Relaxed structures: amorphous Si45As6Se49

A learned potential made each cell by melting and quenching, and DFT then relaxed it at 0 K.

A cell of the glass, with its volume free (6 As, 49 Se and 45 Si atoms), relaxed in r2SCAN+rVV10:
100
Lattice="14.0819 0 0 0 14.0819 0 0 0 14.0819" pbc="T T T"
Si 4.52 5.529 0.219
Se 13.541 7.436 0.444
Se 6.378 1.253 0.545
Se 3.573 3.46 0.588
Si 11.282 6.965 0.615
Si 8.281 14.053 0.591
Si 9.692 11.016 0.743
Se 7.5 11.871 0.697
Se 3.371 10.142 1.49
Si -0.001 11.235 1.588
Si 12.785 3.769 1.665
Se 7.257 7.274 1.729
Si 10.754 9.048 1.703
As 2.192 0.127 1.846
As 10.678 4.933 1.772
Si 13.177 9.123 1.977
Si 5.105 6.583 2.23
Se 0.503 5.05 2.287
Se 9.607 0.471 2.377
Si 10.542 12.425 2.406
Si 2.088 11.801 2.547
Se 12.634 1.814 2.871
Si 3.763 3.314 2.898
Se 12.72 12.371 3.116
Si 3.96 8.541 3.187
Si 3.851 0.905 3.396
Si 0.736 1.455 3.432
Se 5.436 4.7 3.604
Si 1.937 7.371 3.626
Se 5.818 13.77 3.572
Si 1.598 3.652 3.727
Si 9.575 9.308 3.724
Si 7.506 8.202 3.782
Se 0.027 8.719 4.053
Se 9.241 11.554 4.088
Se 9.502 3.464 4.306
Se 5.76 9.536 4.396
Se 2.468 11.667 4.784
Si 2.751 13.93 5.211
Se 11.428 6.51 5.508
Se 7.551 6.569 5.467
Se 0.645 0.644 5.594
Si 9.466 5.343 5.637
Si 10.535 8.627 5.704
Si 5.996 0.02 5.822
Si 2.075 6.496 5.836
Se 1.315 4.276 5.921
Si 8.847 2.543 6.271
Se 6.587 2.173 6.397
Se 4.302 6.446 6.435
Se 12.035 10.22 6.504
Se 10.149 0.689 6.633
Se 7.237 12.361 6.665
Se 4.086 13.946 7.05
Se 0.713 7.842 7.221
Se 8.796 8.914 7.243
Se 9.255 4.288 7.676
Si 8.621 13.648 7.894
Si 10.525 10.008 8.172
Si 4.317 6.344 8.697
Se 5.294 10.178 9.047
Si 1.701 7.655 9.245
As 9.85 12.082 9.214
Se 2.174 0.788 9.324
Se 7.448 0.889 9.336
Se 6.165 5.254 9.444
As 13.619 11.546 9.532
Se 12.688 1.032 9.593
Se 2.376 5.482 9.593
Si 3.905 8.415 9.621
Se 11.176 8.504 9.722
Si 11.879 13.051 10.187
Si 12.913 9.605 10.673
Si 0.499 0.485 10.829
Si 6.681 9.885 10.887
Se 7.986 8.003 10.973
Se 0.444 8.088 11.133
Si 8.366 11.606 11.117
Si 3.185 1.047 11.352
Se 4.976 2.411 11.36
Si 6.249 6.523 11.38
As 0.927 12.267 11.433
Si 7.705 13.885 11.35
Si 4.439 7.928 11.838
Se 9.189 3.021 12.326
Se 4.04 13.227 12.325
Si 11.09 13.432 12.334
Si 5.8 0.583 12.498
Se 1.337 1.801 12.494
Se 10.461 6.343 12.632
Si 10.169 11.33 12.624
Si 9.331 0.758 12.693
Se 5.385 9.811 12.776
As 12.131 10.037 12.831
Se 6.515 5.146 13.178
Se 2.984 6.84 13.194
Si 13.614 11.854 13.402
Se 12.775 3.372 13.456
Si 10.694 4.261 13.572
Se 12.64 13.882 13.885

A cell of the glass, with its volume free (6 As, 49 Se and 45 Si atoms), relaxed in r2SCAN+rVV10:
100
Lattice="13.9689 0 0 0 13.9689 0 0 0 13.9689" pbc="T T T"
Si 3.609 4.832 0.066
Si 13.907 3.03 0.174
Se 0.376 12.658 0.41
Se 4.57 6.888 0.614
Si 12.238 13.539 0.813
Si 13.132 5.075 1.059
Se 9.667 6.765 1.118
Se 4.648 1.379 1.453
Si 5.994 11.9 1.462
Si 7.804 13.464 1.499
Se 1.342 2.221 1.803
As 10.086 2.787 1.761
Si 7.784 3.323 1.82
Si 10.943 4.989 1.855
Se 1.148 9.135 1.867
Si 2.364 4.318 1.992
Se 6.287 9.658 2.004
Se 9.898 10.362 2.19
Si 6.737 1.341 2.432
Si 0.58 5.471 2.885
Si 9.328 12.487 2.962
Si 11.54 13.317 3.086
Se 4.575 12.513 3.213
Se 7.166 4.964 3.273
Si 8.963 6.355 3.258
Si 8.055 9.896 3.42
Se 3.951 4.382 3.596
Si 0.819 7.657 3.594
Se 12.688 11.549 3.999
Se 10.812 5.346 4.126
Se 12.174 1.053 4.48
Se 2.834 7.999 4.538
Se 6.762 1.239 4.717
Se 8.214 7.976 4.651
Si 6.138 12.986 4.791
Se 0.369 4.288 4.875
As 8.184 11.739 4.932
Se 13.11 7.997 5.143
As 1.951 11.091 5.118
Si 13.273 13.236 5.426
Si 2.603 4.596 5.45
Se 1.536 13.474 5.683
Se 5.465 9.341 6.053
Se 3.662 2.827 6.444
Si 3.892 10.927 6.573
Si 2.576 6.643 6.662
Se 5.022 12.93 6.782
Se 6.259 5.798 6.947
Si 0.57 7.996 6.977
Si 1.006 10.279 7.18
Si 4.725 7.52 7.343
Se 10.228 8.978 7.266
Se 12.073 13.004 7.415
Se 9.508 4.61 8.446
Si 13.106 11.25 8.388
Si 2.92 3.157 8.557
Se 2.837 10.371 8.554
Se 1.323 1.508 8.679
Se 2.118 5.251 8.798
Se 13.365 7.558 8.932
Si 11.848 9.278 8.865
Se 7.687 11.04 8.972
As 7.184 5.189 9.143
Si 8.907 9.11 9.153
Se 12.685 4.107 9.401
Si 5.226 8.393 9.45
Se 4.835 2.488 9.75
Si 7.362 7.457 9.856
Si 10.626 3.382 10.05
Se 10.53 1.04 10.126
Se 4.531 12.536 10.133
Si 5.754 10.571 10.164
Si 0.028 2.442 10.275
Se 10.566 9.262 10.74
Se 13.602 12.486 10.691
Se 3.898 7.521 11.076
Si 12.585 0.759 11.175
As 7.808 13.084 11.645
Si 4.425 1.649 11.868
Se 2.578 4.833 11.977
Se 10.041 4.127 12.142
Se 7.576 7.119 12.13
Si 5.445 13.426 12.06
Si 1.243 3.011 12.203
Se 1.378 9.689 12.335
Se 2.315 0.958 12.393
Si 5.855 10.233 12.517
Si 5.466 7.89 12.692
Si 13.72 11.225 12.732
Se 8.013 10.952 12.868
Se 13.499 6.505 13.259
Si 10.145 2.209 13.431
Se 10.676 12.58 13.377
Si 8.911 0.151 13.487
Si 12.338 1.438 13.466
Se 7.145 3.661 13.605
Se 12.115 9.846 13.577
As 4.475 11.851 13.601
Si 4.991 2.946 13.767
Si 0.046 8.615 13.922

A cell of the glass, with its volume free (6 As, 49 Se and 45 Si atoms), relaxed in r2SCAN+rVV10:
100
Lattice="14.1804 0 0 0 14.1804 0 0 0 14.1804" pbc="T T T"
Se 10.036 0.317 0.162
Si 4.811 5.031 0.342
Se 4.26 1.409 0.604
Si 2.478 4.916 0.626
Si 11.327 7.122 0.848
Se 13.365 13.864 0.837
Se 2.55 8.619 1.32
Si 1.197 6.794 1.371
Si 9.117 4.122 1.527
Si 1.275 13.461 1.609
Si 9.668 1.791 1.923
Se 7.331 7.872 1.949
Se 11.005 9.161 1.884
Si 2.555 1.177 2.111
Si 1.751 3.356 2.19
Se 13.672 3.785 2.245
Se 10.821 5.483 2.384
Se 13.862 10.687 2.447
Se 5.356 4.409 2.496
Si 11.708 13.412 2.478
Se 4.733 10.743 2.707
Si 9.048 8.958 3.017
Se 7.841 0.876 3.069
Si 1.392 9.391 3.12
As 8.323 11.201 3.12
Si 7.577 4.494 3.29
As 11.399 1.428 3.545
Se 0.136 7.154 3.469
Si 1.969 12.841 3.83
Si 7.325 6.72 3.957
Se 3.371 0.468 4.131
Si 0.216 4.842 4.143
Si 12.924 12.163 4.052
Si 2.982 10.742 4.186
Se 2.337 4.164 4.291
Si 6.339 10.713 4.32
Si 9.555 0.347 4.535
As 5.133 6.924 4.937
Si 9.522 12.189 4.949
Se 9.07 7.807 4.996
Si 7.617 3.413 5.488
Se 11.485 11.134 5.515
Se 0.389 12.872 5.493
Se 6.035 12.569 5.611
Se 5.331 3.223 5.746
Si 5.545 9.08 5.849
Se 13.166 4.834 6.024
Se 3.44 10.011 6.286
Si 8.854 1.528 6.418
Si 5.675 5.343 6.673
Si 7.989 12.288 6.773
Se 12.343 1.143 6.913
Se 7.942 5.143 7.048
Si 13.683 2.916 7.281
Se 1.636 2.119 7.49
Se 7.617 0.168 7.829
As 10.53 2.366 7.935
Se 6.333 8.969 7.988
Se 9.994 9.133 8.078
Si 8.077 10.43 8.328
Se 2.209 5.606 8.615
Si 4.461 5.188 8.738
Se 10.609 12.706 8.817
Se 5.088 2.99 9.149
Si 1.425 3.547 9.269
Se 13.327 3.856 9.346
Si 10.375 0.662 9.627
As 13.248 9.235 9.646
Si 10.892 8.926 10.178
Se 5.174 6.679 10.286
Se 13.863 11.503 10.314
Se 7.678 11.092 10.481
Si 11.884 12.552 10.72
Se 8.463 0.959 10.862
Se 12.245 0.621 10.992
Se 10.75 6.76 10.959
Si 4.496 2.583 11.329
Se 2.399 8.763 11.287
Se 4.501 0.266 11.409
Si 2.229 3.135 11.452
Si 0.161 8.277 11.586
Si 9.493 10.191 11.561
Se 7.413 4.987 11.873
Si 3.506 6.838 11.894
As 13.874 5.973 12.102
Si 1.909 5.186 12.534
Se 1.133 1.482 12.611
Se 10.773 11.779 12.583
Se 10.72 3.548 12.674
Si 9.231 1.797 12.823
Si 5.918 3.635 12.925
Si 9.943 7.072 13.12
Se 8.443 8.806 13.055
Si 3.051 0.319 13.184
Se 13.493 9.328 13.424
Si 9.038 4.932 13.458
Se 4.946 7.216 13.697
Se 7.222 2.045 13.962
Se 2.417 12.458 14.015
Si 13.521 7.144 14.173

A cell of the glass, with its volume free (6 As, 49 Se and 45 Si atoms), relaxed in r2SCAN+rVV10:
100
Lattice="14.0461 0 0 0 14.0461 0 0 0 14.0461" pbc="T T T"
Si 0.024 1.608 0.196
Se 0.851 6.412 0.317
Se 9.059 11.217 0.532
Si 7.91 1.492 0.664
Se 3.644 1.627 0.733
Si 4.731 6.615 0.818
Se 7.668 3.746 0.989
Se 6.918 7.149 0.963
Se 3.585 8.522 1.33
Se 10.477 6.167 1.552
Si 7.375 12.279 1.67
Si 2.295 6.807 2.124
Si 12.438 3.114 2.178
Se 13.688 1.24 2.447
Se 3.862 5.154 2.356
Si 9.186 4.521 2.53
As 8.154 0.232 2.647
Se 12.414 9.117 2.822
As 5.789 0.872 2.853
Se 13.405 5.02 3.009
Se 6.098 10.962 3.039
As 8.803 9.024 3.101
Se 10.467 2.791 3.323
Si 7.209 7.298 3.261
Si 10.7 7.662 3.321
Se 1.632 12.407 3.658
Si 5.451 12.941 4.04
Se 1.533 7.753 4.099
Se 2.084 2.959 4.186
Se 7.832 5.31 4.197
Se 5.462 7.876 4.627
Se 12.202 12.407 4.562
Si 0.33 4.239 4.885
Si 12.334 10.136 4.914
Si 3.42 12.556 5.033
Si 8.694 9.833 5.316
Se 11.026 6.84 5.455
Si 0.234 12.227 5.461
Se 8.827 12.148 5.581
Se 5.309 2.72 5.821
Si 1.295 6.206 5.78
Si 6.671 12.816 6.038
Si 3.069 2.393 6.164
Si 10.707 9.04 6.165
Se 0.169 10.075 6.239
Se 3.575 10.603 6.246
Se 12.81 3.292 6.273
Si 6.802 8.824 6.258
Si 2.874 0.138 6.627
Se 9.139 3.453 6.752
Si 5.723 10.837 7.024
Si 6.145 0.943 7.102
As 3.217 5.943 7.246
Se 0.7 13.686 7.184
As 13.927 6.69 7.739
Si 2.274 3.813 7.855
Si 7.567 7.243 7.857
Si 13.979 4.27 7.954
Si 9.035 5.366 8.052
Si 7.638 2.427 8.239
Se 4.389 0.139 8.401
Si 10.803 9.513 8.42
Se 10.909 11.672 8.464
Si 1.834 6.74 9.1
Se 5.89 6.22 9.156
Si 12.254 7.786 9.216
Si 8.799 8.61 9.317
Se 5.432 10.79 9.294
Si 7.382 4.481 9.456
Se 8.938 1.137 9.605
Si 10.681 6.086 9.623
Se 2.471 8.871 9.609
As 3.175 3.428 10.041
Si 13.543 3.935 10.193
Si 7.395 10.215 10.27
Se 13.753 11.553 10.26
Se 13.734 1.681 10.596
Si 1.527 5.05 10.804
Se 11.406 4.33 10.901
Si 0.764 9.658 10.961
Se 8.665 11.993 10.988
Se 9.351 7.256 11.11
Si 1.915 1.773 11.216
Se 2.697 13.648 11.247
Se 13.351 7.883 11.263
Si 7.917 1.859 11.497
Se 5.755 1.14 11.683
Se 7.828 4.156 11.657
Si 0.898 12.444 12.019
Se 6.56 9.437 12.269
Se 4.37 5.703 12.795
Se 1.689 10.469 12.902
Si 7.608 11.367 12.862
Se 9.363 0.981 13.034
Si 2.163 5.026 13.088
Si 2.041 2.604 13.421
Se 13.658 13.432 13.653
Se 12.396 3.2 13.95
Si 5.719 0.917 14.031
Se 5.812 12.557 13.987

A cell of the glass, with its volume free (6 As, 49 Se and 45 Si atoms), relaxed in r2SCAN+rVV10:
100
Lattice="14.1787 0 0 0 14.1787 0 0 0 14.1787" pbc="T T T"
Si 9.74 5.14 0.289
Se 6.879 7.454 0.332
Se 12.315 2.366 0.423
As 5.367 0.172 0.614
Si 10.131 2.932 0.834
Se 4.126 10.041 0.877
Si 7.719 0.117 0.984
Si 10.671 8.399 1.112
Se 6.338 3.86 1.186
Se 12.826 12.383 1.206
Si 2.701 2.473 1.352
Si 10.555 12.084 1.446
Se 0.862 1.14 1.583
Se 7.3 10.677 1.687
Si 2.772 11.737 1.69
As 1.608 4.618 1.769
Se 12.846 8.613 1.829
Si 13.872 3.084 1.999
Se 10.258 6.373 2.133
Si 9.509 10.125 2.161
As 4.475 1.334 2.632
Si 13.342 10.698 2.622
Se 1.386 10.309 2.838
As 9.203 2.807 3.045
Si 8.45 0.504 3.202
Si 3.475 13.437 3.347
Si 10.35 13.361 3.347
Se 4.624 5.723 3.608
Se 12.236 0.361 3.894
Se 12.9 3.855 3.92
Si 2.469 5.028 4.004
Se 4.498 9.34 3.97
Si 11.198 2.338 4.183
Se 9.38 9.771 4.423
Se 1.512 13.636 4.572
Se 2.4 2.873 4.845
Se 12.891 11.053 4.842
Si 10.682 11.614 4.844
Si 5.079 12.767 4.948
Si 4.044 7.405 5.052
Si 7.163 13.938 5.096
Se 1.811 6.761 5.35
Se 5.924 3.285 5.724
Si 4.532 10.623 5.911
Se 7.511 6.562 6.021
Se 10.306 2.645 6.273
Se 2.2 10.612 6.622
As 2.236 0.053 6.739
Si 6.483 1.323 6.725
Se 7.979 12.508 6.823
Si 10.272 12.726 6.829
Si 5.586 7.492 6.871
Si 4.625 14.019 6.883
Si 1.77 2.39 6.98
Si 6.646 4.834 7.224
Si 10.912 0.762 7.373
As 13.732 2.979 7.584
Se 6.108 9.557 7.71
Se 13.139 0.679 7.971
Si 2.382 12.202 8.171
Se 4.969 5.894 8.384
Se 11.651 11.801 8.442
Se 8.248 4.078 8.628
Si 7.743 1.847 8.705
Se 9.976 8.297 8.771
Se 4.513 12.736 8.817
Se 2.967 2.791 8.898
Se 9.708 0.878 9.334
Si 7.832 8.996 9.348
Si 0.844 3.39 9.569
Si 10.451 10.336 9.697
Se 0.792 12.375 9.771
Se 0.739 5.628 9.946
Se 13.505 8.692 10.079
Se 8.375 11.125 10.171
Se 6.337 1.307 10.452
Se 11.181 4.915 10.802
Si 0.597 10.402 10.96
Se 6.802 7.933 11.09
Si 13.383 4.806 11.44
Si 11.858 9.653 11.441
Se 14.095 2.604 11.492
Se 2.679 9.601 11.542
Se 7.236 4.735 11.758
Si 7.145 2.49 12.241
Se 5.725 11.776 12.284
Se 13.271 11.123 12.51
Se 10.06 14.079 12.52
Si 11.075 6.055 12.782
Si 10.432 8.312 12.898
Si 8.039 8.641 12.858
Si 3.668 11.041 13.079
Se 3.302 2.731 13.301
Se 13.323 6.018 13.361
Si 7.514 10.878 13.529
Si 8.842 1.527 13.619
Si 5.475 2.331 13.838
Se 2.187 12.657 13.817
Si 7.476 5.314 13.962
Si 8.98 12.673 13.99

A cell of the glass, with its volume free (6 As, 49 Se and 45 Si atoms), relaxed in r2SCAN+rVV10:
100
Lattice="14.0594 0 0 0 14.0594 0 0 0 14.0594" pbc="T T T"
Se 7.458 2.522 0.08
Si 9.087 7.613 0.466
Si 10.92 13.544 0.593
Si 3.769 2.32 1.081
Si 1.062 5.155 1.149
Se 8.8 12.873 1.104
Si 10.959 1.738 1.231
Si 13.019 4.151 1.385
Se 12.279 11.828 1.371
Si 5.928 3.171 1.55
Se 1.775 13.136 1.78
Se 5.773 5.48 1.861
Se 5.596 13.189 1.883
As 13.297 1.923 2.043
Se 3.18 8.148 2.204
Se 2.476 3.79 2.322
Si 3.64 0.307 2.409
Si 1.163 7.019 2.553
Se 11.513 5.339 2.662
Se 8.905 7.671 2.712
As 13.432 8.592 2.782
Se 9.836 1.533 3.437
Si 7.211 6.291 3.415
Si 9.259 13.256 3.371
Si 11.476 12.19 3.488
Se 6.19 2.052 3.577
Si 6.844 12.973 3.844
Si 12.12 1.698 4.03
Se 7.748 10.757 3.99
Si 1.162 13.393 3.994
Si 12.831 6.636 4.056
As 2.682 1.135 4.443
Se 3.935 10.984 4.384
Se 0.884 5.838 4.535
Se 6.074 7.907 4.572
Si 12.965 13.672 4.623
Se 8.236 4.885 4.897
As 0.164 9.511 5.002
Si 12.035 10.537 5.039
Si 1.771 11.371 5.064
Si 6.419 3.56 5.267
As 10.38 8.764 5.308
Se 4.415 4.6 5.59
Si 5.136 12.615 5.581
Se 11.99 3.26 5.696
Se 11.817 6.97 6.084
Si 5.029 6.731 6.187
Si 8.185 11.22 6.201
Se 9.524 13.151 6.164
Si 3.686 0.273 6.43
Se 3.043 7.781 6.579
Si 11.121 11.579 6.922
Si 13.463 13.872 6.93
Se 7.005 2.2 7.002
Se 1.312 2.735 7.081
Si 13.151 2.111 7.277
Se 6.242 11.571 7.314
Se 1.804 11.25 7.383
As 9.621 9.778 7.459
Si 1.696 13.544 7.515
Si 4.931 1.738 7.933
Se 6.094 7.021 8.215
Se 12.398 12.567 8.52
Si 3.881 7.414 8.661
Se 0.758 5.738 8.904
Se 12.213 2.83 9.236
Si 1.785 2.312 9.316
Se 9.248 14.047 9.397
Si 3.903 3.275 9.465
Si 2.963 5.473 9.522
Se 5.378 0.242 9.637
Se 1.585 0.059 9.767
Se 3.042 9.137 9.943
Si 0.078 3.783 10.003
Si 7.423 0.877 10.467
Se 6.344 10.057 10.521
Se 7.899 3.08 10.631
Se 8.942 7.552 10.658
Se 12.177 6.458 10.853
Se 9.917 10.818 11.214
Si 9.414 13.042 11.437
Si 4.567 9.185 11.603
Si 8.187 9.422 11.702
Si 4.479 3.281 11.819
Si 13.483 4.882 11.945
Si 3.3 5.363 11.854
Si 10.474 6.913 12.263
Se 7.4 13.59 12.329
Si 6.669 4.023 12.403
Se 11.304 13.883 12.399
Se 4.663 7.1 12.814
Se 3.116 1.782 13.015
Si 1.304 5.781 12.993
Se 0.964 8.069 13.073
Se 12.177 3.645 13.336
Se 3.851 10.443 13.379
Se 9.281 5.526 13.648
Se 11.095 8.464 13.832
Se 7.49 9.13 13.859
Si 2.99 8.43 14.023
